Relaxed crystal structures

Cr3MnSi2B4 (Pmm2), relaxed in PBE:
{"group": "Pmm2", "cell": {"a": 2.924, "b": 2.924, "c": 10.377}, "sites": [["Si", "1a", 0, 0, 0], ["Si", "1c", 0.5, 0, 0.4985], ["B", "1a", 0, 0, 0.2028], ["B", "1a", 0, 0, 0.7944], ["B", "1c", 0.5, 0, 0.2928], ["B", "1c", 0.5, 0, 0.7043], ["Cr", "1b", 0, 0.5, 0.3588], ["Cr", "1b", 0, 0.5, 0.6376], ["Cr", "1d", 0.5, 0.5, 0.8624], ["Mn", "1d", 0.5, 0.5, 0.1374]]}

ReRuBe2Si2 (P4mm), relaxed in PBE:
{"group": "P4mm", "cell": {"a": 2.999, "c": 7.74}, "sites": [["Re", "1a", 0, 0, 0], ["Be", "1b", 0.5, 0.5, 0.1677], ["Si", "1a", 0, 0, 0.3302], ["Ru", "1b", 0.5, 0.5, 0.4987], ["Be", "1a", 0, 0, 0.6595], ["Si", "1b", 0.5, 0.5, 0.823]]}
